Relaxed structures: Pnma Ir2Si(001) on Fm-3m Ir(110)

1 cell of Ir2Si(001) on 2 of Ir(110), with [010] along [001]; the film is strained by +2.9% and −3.6% in the plane and +0.8% along its normal. The learned potential PET-MAD placed the film on the substrate, for up to three pairs of terminations. DFT then relaxed up to 6 Å on each side of the interface, with the rest of the substrate held and the rest of the film rigid, and the same atoms of each slab alone.

The interface (34 Ir and 8 Si atoms), relaxed in r2SCAN+rVV10:
42
Lattice="0 3.8326 0 -5.4201 0 0 0 0 40.32" pbc="T T F"
Ir -5.415 3.831 7.098
Ir -2.705 3.831 7.098
Ir -4.061 1.916 8.297
Ir -1.351 1.916 8.297
Ir -5.418 3.832 9.696
Ir -2.708 3.832 9.696
Ir -4.065 1.916 11.075
Ir -1.355 1.916 11.075
Ir -2.71 0 12.396
Ir 0 0 12.396
Ir -4.074 1.916 13.762
Ir -1.359 1.916 13.76
Ir -5.413 3.832 15.114
Ir -2.706 0 15.155
Ir -1.343 1.916 16.434
Ir -4.044 1.916 16.482
Ir -0.066 3.832 17.695
Ir -2.776 3.832 18.014
Ir -1.113 1.916 19.206
Si -3.532 1.915 19.362
Ir -4.805 3.832 20.184
Ir -2.078 3.832 20.906
Si -0.808 1.915 21.659
Ir -3.788 1.915 21.906
Ir -0.152 3.832 23.002
Si -3.14 3.831 23.256
Ir -1.839 1.915 24.005
Ir -4.555 1.917 24.748
Si -0.421 3.827 25.494
Ir -2.853 3.832 25.745
Ir -1.082 1.912 26.851
Si -3.512 1.917 27.103
Ir -4.801 3.825 27.847
Ir -2.111 3.829 28.569
Si -0.807 1.913 29.313
Ir -3.791 1.912 29.608
Ir -0.164 3.828 30.626
Si -3.134 3.829 30.911
Ir -1.812 1.912 31.706
Ir -4.631 1.912 32.47
Si -0.579 3.83 33.047
Ir -2.985 3.828 33.255

The strained slab of Pnma Ir2Si(001) alone (16 Ir and 8 Si atoms), relaxed in r2SCAN+rVV10:
24
Lattice="0 3.8326 0 -5.4201 0 0 0 0 28" pbc="T T F"
Ir -1.044 1.912 7.021
Si -3.444 1.912 7.196
Ir -4.743 3.828 7.791
Ir -2.131 3.828 8.601
Si -0.827 1.912 9.365
Ir -3.82 1.912 9.639
Ir -0.182 3.828 10.703
Si -3.171 3.828 10.965
Ir -1.865 1.911 11.712
Ir -4.582 1.913 12.453
Si -0.448 3.823 13.199
Ir -2.879 3.828 13.45
Ir -1.109 1.909 14.556
Si -3.538 1.913 14.808
Ir -4.828 3.822 15.552
Ir -2.138 3.825 16.274
Si -0.834 1.909 17.018
Ir -3.817 1.908 17.313
Ir -0.191 3.825 18.331
Si -3.16 3.825 18.616
Ir -1.839 1.908 19.411
Ir -4.658 1.908 20.175
Si -0.606 3.827 20.752
Ir -3.011 3.824 20.96
